Relaxed structures from a DFT study of interstitial H in amorphous In-Ga-Zn oxide (In:Ga:Zn = 10:1:1)

They can include metastable forms and reference structures, such as a clean host or a free molecule. Learned potentials proposed many of the starting structures, and made any amorphous part.

A periodic cell (Ga6HIn60O105Zn6, charge +1), relaxed in r2SCAN:
178
Lattice="13.3499 0 0 0 13.3499 0 0 0 13.3499" pbc="T T T"
O 10.962 8.432 0.028
O 7.353 3.645 0.133
O 3.578 3.508 0.222
In 10.328 12.796 0.311
O 9.473 5.816 0.378
O 11.586 11.046 0.423
In 7.606 1.534 0.628
O 6.274 9.665 0.579
Zn 0.565 0.505 0.655
O 0.317 4.057 0.72
In 3.99 1.521 1.006
In 2.186 4.973 1.031
O 0.711 9.127 0.987
In 12.128 2.66 1.071
O 3.977 12.623 1.149
In 5.789 11.669 1.244
O 1.384 12.182 1.241
In 12.736 7.434 1.373
O 5.731 5.48 1.518
Zn 13.299 10.923 1.491
O 4.171 7.991 1.684
In 10.355 9.503 1.713
O 8.651 10.491 1.795
O 7.156 13.171 1.815
Ga 9.619 6.135 2.152
O 1.202 6.67 2.22
In 2.314 8.602 2.229
O 5.416 2.496 2.31
O 10.142 13.169 2.314
O 13.192 1.317 2.354
In 6.948 4.147 2.44
In 7.151 9.091 2.448
O 10.935 3.314 2.602
O 11.437 6.191 2.607
O 9.046 7.858 2.618
O 7.976 2.296 2.667
O 2.859 1.594 2.777
O 3.219 4.935 2.943
O 11.925 8.91 2.942
In 2.778 12.424 2.974
In 4.73 6.51 3.065
O 6.464 10.909 3.246
O 12.733 11.755 3.2
In 8.566 12.052 3.162
O 8.624 5.144 3.368
O 2.763 10.311 3.395
In 11.816 0.234 3.542
In 6.368 0.986 3.516
O 6.363 7.622 3.639
O 0.681 3.916 3.717
In 4.073 3.179 3.824
In 12.104 4.525 3.878
O 4.701 12.974 3.86
In 1.194 1.922 4.009
In 9.503 2.679 3.995
O 5.632 4.752 4.194
In 1.677 5.807 4.168
O 3.02 7.645 4.16
Zn 11.643 7.394 4.256
In 11.865 10.488 4.519
O 9.859 10.999 4.547
In 8.11 7.035 4.617
O 10.351 0.964 4.84
O 7.611 13.057 4.792
O 2.001 13.225 4.81
Ga 3.28 9.319 4.905
H 6.139 4.915 5.02
O 13.014 6.167 4.985
O 5.38 1.95 5.109
In 5.839 11.741 5.164
O 12.983 1.194 5.261
O 2.781 2.53 5.433
O 10.863 3.755 5.421
Zn 3.783 0.666 5.481
O 10.063 6.658 5.52
O 7.89 8.886 5.554
O 8.131 2.888 5.667
O 11.964 8.724 5.756
O 4.748 10.029 5.782
O 2.164 5.395 6.142
O 7.374 5.78 6.164
O 12.831 11.277 6.204
In 9.044 0.403 6.329
In 9.149 4.633 6.334
O 2.21 9.839 6.307
In 9.021 10.454 6.37
In 0.647 12.954 6.392
O 4.57 12.703 6.687
In 11.803 2.199 6.767
In 6.382 2.392 6.835
Ga 10.771 7.738 6.844
In 6.284 8.957 6.865
In 0.295 9.436 6.881
In 0.264 5.728 6.989
O 7.005 10.992 6.969
In 3.116 3.782 7.073
O 4.688 7.625 7.109
O 5.171 4.271 7.377
O 9.826 12.076 7.442
O 13.073 3.745 7.532
In 3.509 11.075 7.473
O 7.372 0.564 7.61
O 9.965 1.814 7.637
O 9.894 9.062 7.705
In 6.018 6.124 7.756
O 1.019 7.594 7.754
O 12.694 0.449 7.905
O 4.299 2.023 8.019
O 11.872 6.764 7.952
O 1.941 12.438 8.103
O 9.442 4.913 8.342
In 3 7.778 8.492
O 7.174 8.007 8.621
In 6.679 12.207 8.673
O 7.199 2.955 8.8
O 12.997 9.926 8.767
In 11.383 12.043 8.841
O 2.343 4.556 8.853
In 3.444 0.374 9.016
O 2.912 9.812 9.154
In 8.632 1.416 9.259
O 4.702 11.901 9.26
In 5.227 3.373 9.425
In 0.564 3.604 9.47
In 10.85 5.78 9.544
Ga 0.128 0.706 9.611
In 9.053 9.162 9.576
O 1.766 1.578 9.736
Ga 8.261 4.369 9.664
O 6.686 5.328 9.674
O 4.343 6.705 9.663
In 13.068 7.926 9.672
O 7.776 10.847 9.923
In 1.104 10.941 9.973
O 10.202 0.206 10.135
O 12.538 2.169 10.245
O 12.694 5.274 10.213
O 12.967 12.417 10.245
O 10.515 10.663 10.312
O 7.224 0.168 10.389
O 1.629 7.315 10.369
O 10.953 7.782 10.432
In 6.322 7.323 10.474
O 4.416 1.22 10.701
O 9.117 2.966 10.686
In 2.897 5.604 10.777
Zn 9.021 12.178 10.803
In 4.115 10.57 10.924
O 9.27 5.532 10.999
O 4.368 4.011 11.14
O 5.605 9.161 11.231
O 2.52 11.918 11.181
O 0.147 9.465 11.328
O 1.481 4.029 11.4
O 8.251 8.446 11.416
In 10.956 1.711 11.489
Ga 5.763 0.237 11.55
In 2.832 2.424 11.647
In 11.59 9.97 11.949
In 7.241 10.313 12.06
In 13.025 4.836 12.244
In 9.725 7.228 12.203
O 5.617 11.831 12.217
O 5.858 6.545 12.33
In 1.501 8.134 12.383
O 3.17 9.386 12.521
O 11.267 3.581 12.643
In 9.195 4.046 12.592
O 8.87 11.619 12.614
O 2.829 6.357 12.848
O 13.179 6.812 12.807
O 9.42 1.315 13.022
In 5.369 4.625 13.01
Zn 2.614 12.311 13.039
O 2.256 1.018 13.071
O 5.754 1.267 13.072
In 4.77 8.147 13.091
O 12.092 0.818 13.19

A periodic cell (Ga6HIn60O105Zn6, charge +1), relaxed in HSE06:
178
Lattice="13.3499 0 0 0 13.3499 0 0 0 13.3499" pbc="T T T"
O 10.936 8.46 -0.001
O 7.367 3.645 0.114
O 3.593 3.5 0.208
In 10.318 12.784 0.334
O 9.474 5.846 0.354
O 11.588 11.055 0.42
In 7.615 1.543 0.631
O 6.284 9.679 0.587
Zn 0.572 0.518 0.685
O 0.323 4.029 0.714
In 3.998 1.526 1.014
In 2.187 4.945 1.032
O 0.722 9.107 1.013
In 12.121 2.662 1.091
In 5.812 11.693 1.24
O 3.99 12.622 1.167
O 1.389 12.187 1.267
In 12.752 7.422 1.402
O 5.731 5.456 1.499
Zn 13.303 10.92 1.501
O 4.144 7.956 1.649
In 10.363 9.495 1.7
O 8.681 10.5 1.839
O 7.17 13.184 1.827
Ga 9.618 6.154 2.132
O 1.203 6.658 2.241
In 2.318 8.58 2.247
O 5.428 2.49 2.316
O 10.141 13.175 2.325
O 13.186 1.324 2.376
In 6.954 4.149 2.431
In 7.165 9.12 2.451
O 10.942 3.297 2.63
O 11.434 6.184 2.606
O 9.054 7.873 2.608
O 7.983 2.311 2.672
O 2.868 1.644 2.778
O 3.221 4.931 2.936
O 11.912 8.903 2.946
In 4.741 6.505 3.033
In 2.794 12.396 2.98
O 6.469 10.927 3.24
O 12.679 11.747 3.196
In 8.581 12.064 3.184
O 8.611 5.174 3.336
O 2.769 10.291 3.401
In 11.816 0.237 3.547
In 6.374 0.99 3.516
O 6.379 7.62 3.583
O 0.667 3.907 3.734
In 4.084 3.18 3.819
In 12.099 4.522 3.888
O 4.706 12.981 3.86
In 1.204 1.924 4.014
In 9.502 2.663 4.012
O 5.634 4.757 4.17
In 1.679 5.786 4.162
O 3.043 7.637 4.155
Zn 11.641 7.389 4.266
In 11.857 10.482 4.532
In 8.11 7.056 4.596
O 9.861 11.007 4.586
O 10.348 0.954 4.845
O 7.614 13.064 4.795
O 1.995 13.233 4.781
Ga 3.3 9.307 4.911
H 6.143 4.92 4.988
O 13.013 6.154 4.986
O 5.403 1.959 5.108
In 5.843 11.749 5.159
O 12.989 1.197 5.272
O 2.804 2.533 5.438
O 10.857 3.756 5.423
Zn 3.788 0.664 5.46
O 10.058 6.678 5.524
O 7.865 8.886 5.558
O 8.145 2.909 5.684
O 11.973 8.726 5.773
O 4.763 10.04 5.771
O 2.15 5.367 6.125
O 7.388 5.792 6.127
O 12.913 11.245 6.156
In 9.059 0.38 6.342
In 9.155 4.656 6.321
O 2.246 9.816 6.327
In 9.012 10.438 6.38
In 0.649 12.956 6.381
O 4.579 12.702 6.673
In 11.805 2.2 6.771
In 6.393 2.387 6.838
Ga 10.785 7.739 6.856
In 6.273 8.985 6.874
In 0.327 9.418 6.875
In 0.271 5.716 6.982
O 7.012 11.003 6.975
In 3.123 3.79 7.067
O 4.689 7.644 7.13
O 5.167 4.315 7.348
O 9.837 12.06 7.439
O 13.053 3.748 7.546
In 3.499 11.1 7.473
O 7.389 0.57 7.622
O 9.985 1.769 7.649
In 6.05 6.156 7.697
O 1.044 7.566 7.731
O 9.856 9.033 7.709
O 12.689 0.44 7.901
O 11.887 6.76 7.959
O 4.353 2.061 8.055
O 1.976 12.501 8.058
O 9.447 4.928 8.327
In 2.994 7.791 8.493
O 7.129 8.011 8.612
In 6.673 12.217 8.673
O 7.199 2.981 8.786
O 2.329 4.519 8.847
O 13.069 9.87 8.769
In 11.319 12.145 8.893
In 3.466 0.409 9
O 2.916 9.822 9.15
O 4.7 11.908 9.25
In 8.62 1.444 9.263
In 5.242 3.503 9.381
In 0.548 3.579 9.477
In 10.856 5.774 9.539
Ga 0.151 0.688 9.595
Ga 8.265 4.392 9.647
O 6.679 5.353 9.628
In 9.065 9.203 9.585
O 1.768 1.576 9.72
O 4.287 6.708 9.684
In 13.058 7.93 9.666
O 7.778 10.867 9.92
In 1.088 10.898 10.017
O 10.171 0.227 10.162
O 12.649 5.193 10.243
O 12.976 12.4 10.213
O 12.543 2.123 10.262
O 10.53 10.676 10.312
O 7.211 0.179 10.388
O 1.575 7.287 10.375
In 6.264 7.333 10.444
O 10.965 7.762 10.418
O 9.108 2.987 10.679
O 4.352 1.141 10.755
In 2.859 5.585 10.774
Zn 8.959 12.226 10.843
In 4.108 10.565 10.913
O 9.262 5.546 10.98
O 4.373 4.001 11.124
O 5.611 9.176 11.229
O 2.497 11.857 11.216
O 1.474 3.998 11.393
O 8.261 8.463 11.393
O 0.126 9.454 11.357
In 10.962 1.714 11.518
Ga 5.753 0.23 11.563
In 2.838 2.411 11.644
In 11.581 9.99 11.956
In 7.242 10.306 12.057
In 9.726 7.245 12.176
O 5.629 11.823 12.225
In 13.027 4.822 12.258
O 5.821 6.552 12.304
In 1.482 8.097 12.387
O 3.166 9.318 12.469
In 9.19 4.082 12.572
O 8.875 11.587 12.627
O 11.244 3.574 12.67
O 2.763 6.304 12.837
O 13.153 6.79 12.843
O 9.399 1.252 12.997
In 5.362 4.63 12.996
O 2.261 1.026 13.089
O 5.768 1.249 13.09
In 4.786 8.17 13.088
Zn 2.615 12.334 13.054
O 12.082 0.832 13.221

A periodic cell (Ga6In60O105Zn6), relaxed in r2SCAN:
177
Lattice="13.3499 0 0 0 13.3499 0 0 0 13.3499" pbc="T T T"
O 10.986 8.45 0.026
O 7.346 3.636 0.054
O 3.592 3.514 0.205
In 10.323 12.807 0.304
O 9.471 5.858 0.378
O 11.588 11.062 0.393
O 6.27 9.672 0.591
Zn 0.563 0.512 0.664
In 7.59 1.589 0.656
O 0.316 4.065 0.709
In 3.984 1.518 1.02
In 2.183 5.005 0.995
O 0.731 9.143 0.986
In 12.123 2.672 1.063
O 3.98 12.609 1.147
O 1.387 12.188 1.226
In 5.798 11.678 1.26
In 12.736 7.462 1.366
O 5.797 5.49 1.483
Zn 13.302 10.933 1.469
O 4.162 7.924 1.687
In 10.355 9.514 1.705
O 8.659 10.515 1.77
O 7.168 13.188 1.816
Ga 9.601 6.164 2.158
O 1.178 6.689 2.219
In 2.327 8.595 2.242
O 5.397 2.452 2.316
O 10.156 13.183 2.308
O 13.186 1.334 2.353
In 7.172 9.087 2.451
O 10.931 3.349 2.583
In 6.865 4.18 2.628
O 11.429 6.216 2.599
O 9.049 7.893 2.596
O 7.955 2.341 2.693
O 2.844 1.507 2.779
O 3.152 4.916 2.878
O 11.929 8.931 2.935
In 2.79 12.451 2.991
In 4.748 6.434 3.091
In 8.58 12.065 3.147
O 6.491 10.909 3.242
O 12.746 11.771 3.185
O 8.637 5.184 3.405
O 2.782 10.316 3.401
In 11.82 0.245 3.542
In 6.358 0.97 3.523
O 6.356 7.63 3.629
O 0.67 3.904 3.737
In 4.111 3.233 3.859
In 12.113 4.553 3.857
O 4.719 12.953 3.872
In 1.212 1.92 4.013
In 9.517 2.724 3.987
O 5.547 4.751 4.2
In 1.682 5.799 4.155
Zn 11.647 7.407 4.25
O 3.006 7.64 4.166
In 11.886 10.499 4.506
O 9.884 11.023 4.535
In 8.039 6.994 4.658
O 10.357 0.999 4.831
O 7.634 13.055 4.782
Ga 3.3 9.308 4.904
O 2.04 13.205 4.874
O 13.027 6.182 4.981
O 5.41 1.917 5.146
In 5.862 11.71 5.157
O 12.995 1.182 5.262
O 2.796 2.52 5.401
O 10.905 3.781 5.416
O 10.079 6.697 5.503
O 7.895 8.899 5.519
Zn 3.822 0.668 5.551
O 8.201 3.013 5.65
O 11.981 8.738 5.747
O 4.776 9.994 5.785
O 2.171 5.363 6.131
O 12.851 11.276 6.193
In 9.058 0.379 6.312
O 2.24 9.81 6.327
In 9.032 10.449 6.344
In 9.237 4.726 6.352
O 7.508 5.92 6.385
In 0.649 12.958 6.413
In 6.49 2.557 6.746
O 4.636 12.652 6.692
In 11.807 2.208 6.751
Ga 10.786 7.766 6.841
In 6.321 8.931 6.877
In 0.309 9.438 6.876
In 0.281 5.718 6.986
O 7.032 11.001 6.959
In 3.046 3.716 7.095
O 4.709 7.603 7.097
O 5.115 4.137 7.442
O 9.838 12.072 7.422
O 13.099 3.725 7.524
In 3.53 11.07 7.472
O 7.373 0.633 7.57
O 9.974 1.788 7.612
In 5.91 6.018 7.73
O 1.022 7.59 7.746
O 9.916 9.09 7.704
O 12.693 0.455 7.92
O 11.872 6.763 7.939
O 4.013 1.928 8.053
O 1.907 12.367 8.13
O 9.544 4.79 8.375
In 3.003 7.789 8.467
In 6.632 12.274 8.611
O 7.2 8.202 8.681
O 7.161 2.981 8.813
O 2.274 4.599 8.838
O 13.005 9.918 8.762
In 11.355 12.05 8.851
In 3.304 0.293 9.177
In 8.632 1.456 9.229
O 2.935 9.811 9.159
O 4.688 11.919 9.28
In 5.146 3.08 9.441
In 0.537 3.613 9.49
In 8.971 9.242 9.54
O 6.767 5.449 9.603
In 10.854 5.813 9.555
O 4.351 6.708 9.618
Ga 0.042 0.726 9.661
Ga 8.254 4.399 9.653
In 13.088 7.925 9.675
O 1.687 1.559 9.86
O 7.733 10.94 9.924
In 1.103 10.957 9.948
O 10.182 0.231 10.131
O 12.46 2.209 10.234
O 12.699 5.296 10.216
O 7.189 0.236 10.349
O 10.486 10.677 10.304
O 12.934 12.41 10.261
O 1.651 7.338 10.364
In 6.326 7.355 10.439
O 11.011 7.796 10.459
O 4.43 1.254 10.714
O 9.093 2.987 10.688
In 2.919 5.61 10.744
Zn 8.974 12.235 10.8
In 4.124 10.572 10.926
O 9.275 5.569 10.998
O 4.384 4.012 11.091
O 2.539 11.975 11.139
O 5.609 9.167 11.251
O 0.17 9.499 11.328
O 1.475 4.063 11.407
O 8.282 8.509 11.43
In 10.898 1.747 11.504
Ga 5.785 0.244 11.566
In 2.818 2.474 11.7
In 11.592 9.973 11.916
In 7.238 10.332 12.071
In 13.011 4.862 12.248
In 9.734 7.265 12.197
O 5.612 11.843 12.216
O 5.84 6.548 12.285
In 1.517 8.154 12.379
O 3.183 9.413 12.53
In 9.179 4.098 12.589
O 8.841 11.668 12.608
O 11.248 3.615 12.65
O 2.834 6.376 12.816
O 13.195 6.833 12.805
O 9.406 1.319 13.039
In 5.412 4.619 12.996
Zn 2.621 12.317 13.031
O 2.258 1.022 13.076
O 5.749 1.261 13.085
In 4.776 8.136 13.104
O 12.091 0.843 13.18

A periodic cell (Ga6HIn60O105Zn6, net moment 1 μB), relaxed in r2SCAN:
178
Lattice="13.3499 0 0 0 13.3499 0 0 0 13.3499" pbc="T T T"
O 3.621 3.507 0.129
O 7.304 3.599 0.094
O 11.566 10.963 0.268
In 10.369 12.799 0.281
O 9.638 5.457 0.511
Zn 0.601 0.484 0.589
In 7.581 1.462 0.636
O 0.378 4.069 0.733
O 6.209 9.78 0.699
In 4.016 1.469 0.923
In 12.181 2.651 1.037
In 2.246 5.024 0.959
O 0.733 9.127 0.986
O 3.975 12.581 1.073
O 1.398 12.164 1.168
In 12.747 7.426 1.381
Zn 13.295 10.924 1.375
O 5.668 5.42 1.462
In 10.413 9.506 1.508
O 8.906 7.741 1.65
O 4.213 7.958 1.719
In 5.678 11.625 1.738
O 8.719 10.457 1.806
O 7.185 13.117 1.863
O 5.433 2.39 2.24
Ga 9.594 6.07 2.203
O 1.22 6.692 2.223
In 2.346 8.607 2.226
O 13.22 1.292 2.297
O 10.159 13.169 2.284
In 6.915 4.123 2.377
In 7.264 8.967 2.403
O 7.988 2.307 2.643
O 11.002 3.319 2.58
O 2.858 1.531 2.693
O 11.402 6.21 2.656
O 3.195 4.934 2.883
O 11.868 8.879 2.887
In 2.8 12.484 2.974
In 4.795 6.443 3.087
O 12.663 11.717 3.079
In 8.618 12.013 3.175
O 8.585 5.155 3.429
O 2.862 10.325 3.365
O 6.673 10.706 3.445
In 11.828 0.222 3.508
In 6.399 0.973 3.547
O 6.555 7.445 3.617
O 4.896 12.732 3.57
In 4.047 3.144 3.683
O 0.692 3.904 3.745
In 9.558 2.7 3.927
In 12.132 4.546 3.876
In 1.226 1.903 3.969
H 9.82 8.02 4.007
In 1.684 5.81 4.143
O 5.628 4.622 4.158
O 3.079 7.632 4.154
Zn 11.509 7.382 4.309
In 11.831 10.444 4.431
O 9.828 10.905 4.55
O 10.355 0.963 4.831
O 7.633 13.047 4.788
O 2.097 13.281 4.819
Ga 3.331 9.311 4.887
O 12.994 6.216 4.959
In 7.99 6.706 4.954
O 5.366 1.967 5.083
O 13.004 1.141 5.169
In 5.888 11.711 5.188
O 2.775 2.614 5.359
O 10.943 3.715 5.41
O 8.196 2.838 5.556
O 10.043 6.543 5.672
O 7.949 8.651 5.741
O 11.898 8.718 5.774
O 4.791 9.971 5.814
In 6.309 3.644 5.916
Zn 3.86 0.975 5.98
O 12.896 11.26 6.026
O 2.13 5.463 6.127
In 8.992 0.484 6.314
O 2.226 9.825 6.265
In 0.691 12.925 6.319
In 9.042 10.406 6.394
O 7.376 5.43 6.525
O 4.573 12.651 6.537
In 11.899 2.158 6.699
In 9.351 4.158 6.743
In 0.283 9.46 6.805
Ga 10.735 7.717 6.928
In 0.225 5.765 6.977
In 6.309 8.922 6.968
O 7.05 10.944 6.984
In 2.876 3.772 7.099
O 4.718 7.571 7.135
O 9.941 12.101 7.327
O 13.188 3.707 7.45
In 3.535 11.066 7.414
O 4.952 4.225 7.461
O 9.957 2.128 7.563
O 7.528 0.463 7.731
O 1.002 7.652 7.72
O 12.741 0.472 7.806
O 9.935 9.099 7.789
O 3.787 1.866 7.932
In 5.838 6.05 8.031
O 11.871 6.745 8.015
O 1.892 12.339 8.069
O 9.457 5.068 8.541
In 2.985 7.783 8.48
O 12.953 10.012 8.681
In 6.722 12.193 8.703
O 7.224 3.084 8.826
O 2.158 4.73 8.807
O 7.226 8.132 8.754
In 11.367 11.945 8.822
O 2.911 9.807 9.129
O 4.699 11.871 9.146
In 3.234 0.216 9.216
In 8.594 1.498 9.232
In 5.2 2.89 9.235
In 0.467 3.677 9.485
Ga 0.048 0.744 9.552
In 13.109 7.955 9.58
O 4.381 6.765 9.675
In 9.046 9.197 9.667
Ga 8.225 4.438 9.793
O 6.735 5.474 9.826
In 10.78 5.981 9.801
O 1.681 1.563 9.855
In 1.085 10.972 9.895
O 7.758 10.877 10.014
O 10.182 0.254 10.063
O 12.435 2.212 10.094
O 12.937 12.446 10.179
O 12.642 5.319 10.268
O 1.66 7.316 10.326
O 7.245 0.231 10.414
O 11.052 7.996 10.394
O 10.468 10.733 10.366
O 4.475 1.235 10.588
In 6.426 7.416 10.582
O 9.178 3.004 10.681
In 2.934 5.583 10.707
Zn 9.009 12.249 10.815
O 4.392 3.947 10.92
In 4.126 10.563 10.858
O 2.546 12.011 11.039
O 9.217 5.621 11.216
O 0.207 9.479 11.247
O 5.604 9.175 11.329
In 10.97 1.691 11.443
O 1.476 4.065 11.383
Ga 5.778 0.219 11.518
In 2.842 2.478 11.615
O 8.283 8.569 11.597
In 11.57 9.716 11.817
O 5.496 11.827 12.007
In 7.168 10.457 12.186
In 13.035 4.86 12.272
In 1.541 8.155 12.332
O 5.993 6.599 12.432
O 3.162 9.448 12.517
O 11.377 3.517 12.598
In 9.236 3.856 12.637
In 9.262 7.168 12.743
O 8.745 11.855 12.664
O 2.956 6.384 12.782
In 5.407 4.621 12.883
O 13.34 6.799 12.857
O 2.292 1.006 12.992
O 5.759 1.239 13.024
Zn 2.664 12.269 12.968
O 12.105 0.768 13.133
O 9.455 1.47 13.083
In 4.763 8.173 13.121
O 11.029 8.256 13.304

A periodic cell (Ga6HIn60O105Zn6, net moment 1 μB), relaxed in HSE06:
178
Lattice="13.3499 0 0 0 13.3499 0 0 0 13.3499" pbc="T T T"
O 3.629 3.497 0.114
O 7.302 3.595 0.072
O 11.561 10.965 0.26
In 10.361 12.796 0.301
O 9.59 5.475 0.511
Zn 0.603 0.491 0.603
In 7.579 1.475 0.646
O 0.39 4.046 0.714
O 6.219 9.8 0.709
In 4.021 1.467 0.925
In 2.242 5.005 0.949
O 0.745 9.114 0.997
In 12.181 2.662 1.059
O 3.983 12.574 1.088
O 1.397 12.167 1.177
O 5.673 5.409 1.449
In 12.758 7.428 1.387
Zn 13.294 10.92 1.385
In 10.421 9.507 1.493
O 8.913 7.77 1.622
O 4.177 7.932 1.68
In 5.696 11.644 1.752
O 8.754 10.46 1.873
O 7.196 13.13 1.88
O 5.439 2.386 2.239
Ga 9.591 6.109 2.202
O 1.212 6.689 2.243
In 2.341 8.589 2.242
O 13.213 1.298 2.302
O 10.154 13.179 2.292
In 6.919 4.133 2.371
In 7.286 8.989 2.406
O 7.985 2.329 2.649
O 11.011 3.3 2.616
O 11.41 6.204 2.637
O 2.862 1.561 2.684
O 3.19 4.927 2.863
O 11.861 8.892 2.879
In 2.808 12.465 2.975
In 4.796 6.448 3.051
O 12.609 11.723 3.073
In 8.631 12.028 3.201
O 8.563 5.19 3.408
O 2.869 10.307 3.366
O 6.673 10.718 3.444
In 11.823 0.237 3.507
In 6.4 0.978 3.547
O 6.55 7.458 3.581
O 4.901 12.739 3.573
In 4.045 3.142 3.664
O 0.669 3.889 3.756
In 9.549 2.695 3.941
In 12.116 4.549 3.896
In 1.23 1.896 3.965
O 5.612 4.635 4.129
In 1.686 5.778 4.134
O 3.103 7.623 4.145
H 9.733 7.832 4.171
Zn 11.604 7.408 4.277
In 11.82 10.459 4.442
O 9.831 10.938 4.601
O 10.335 0.96 4.831
O 7.627 13.055 4.796
O 2.037 13.275 4.761
In 7.962 6.723 4.943
Ga 3.355 9.3 4.884
O 13.014 6.189 4.966
O 5.382 1.997 5.065
O 12.989 1.159 5.162
In 5.889 11.71 5.184
O 2.79 2.608 5.36
O 10.91 3.732 5.428
O 8.176 2.856 5.554
O 10.06 6.662 5.59
O 7.906 8.654 5.755
O 11.955 8.738 5.769
O 4.803 9.976 5.818
In 6.301 3.688 5.873
Zn 3.913 1.009 6.002
O 12.946 11.255 5.997
O 2.13 5.433 6.11
In 9.009 0.443 6.329
O 2.258 9.81 6.267
In 0.685 12.938 6.306
In 9.022 10.39 6.406
O 7.369 5.448 6.511
O 4.558 12.647 6.504
In 11.906 2.175 6.694
In 9.323 4.074 6.788
In 0.323 9.47 6.797
Ga 10.78 7.756 6.906
In 0.246 5.762 6.975
In 6.301 8.938 6.993
O 7.048 10.956 6.994
In 2.896 3.771 7.093
O 4.726 7.584 7.163
O 9.954 12.083 7.339
In 3.533 11.079 7.403
O 13.145 3.732 7.467
O 4.969 4.22 7.451
O 9.962 2.094 7.564
O 1.026 7.639 7.704
O 7.567 0.447 7.759
O 12.77 0.516 7.792
O 9.92 9.087 7.784
O 3.809 1.872 7.944
In 5.824 6.048 8.024
O 11.88 6.75 7.995
O 1.908 12.358 8.049
O 9.467 5.048 8.534
In 2.985 7.796 8.491
O 13.014 9.976 8.676
In 6.728 12.191 8.717
O 2.145 4.685 8.798
O 7.214 8.183 8.779
O 7.222 3.081 8.886
In 11.311 11.999 8.874
O 2.929 9.815 9.12
O 4.703 11.882 9.128
In 3.245 0.219 9.211
In 5.198 2.893 9.241
In 8.59 1.5 9.26
Ga 0.066 0.741 9.539
In 0.441 3.673 9.485
In 13.114 7.975 9.558
O 4.356 6.744 9.664
In 9.036 9.206 9.666
Ga 8.236 4.453 9.806
O 6.763 5.513 9.792
In 10.788 5.991 9.776
O 1.699 1.538 9.861
In 1.089 10.963 9.899
O 7.765 10.886 10.021
O 10.175 0.258 10.094
O 12.455 2.186 10.131
O 12.941 12.437 10.134
O 12.604 5.268 10.284
O 1.633 7.3 10.314
O 7.249 0.227 10.428
O 11.076 7.99 10.375
O 10.47 10.721 10.368
O 4.479 1.232 10.589
In 6.407 7.424 10.575
O 9.195 3.009 10.691
In 2.914 5.565 10.694
In 4.125 10.563 10.847
O 4.383 3.941 10.908
Zn 8.982 12.263 10.852
O 2.542 11.987 11.041
O 9.236 5.625 11.204
O 5.608 9.184 11.33
O 0.208 9.48 11.254
O 1.465 4.046 11.366
Ga 5.775 0.218 11.522
In 10.977 1.7 11.471
In 2.837 2.474 11.611
O 8.28 8.556 11.588
In 11.58 9.718 11.81
O 5.495 11.821 11.98
In 7.161 10.453 12.183
In 13.036 4.851 12.275
In 1.528 8.124 12.323
O 5.913 6.596 12.396
O 3.155 9.402 12.466
O 11.364 3.519 12.635
In 9.235 3.874 12.636
In 9.284 7.178 12.728
O 8.755 11.811 12.687
O 2.891 6.34 12.763
In 5.395 4.62 12.883
O 13.32 6.785 12.871
O 2.306 1.008 12.994
O 5.766 1.209 13.043
Zn 2.663 12.281 12.975
O 9.435 1.436 13.075
In 4.763 8.198 13.113
O 12.091 0.778 13.153
O 11.026 8.273 13.283
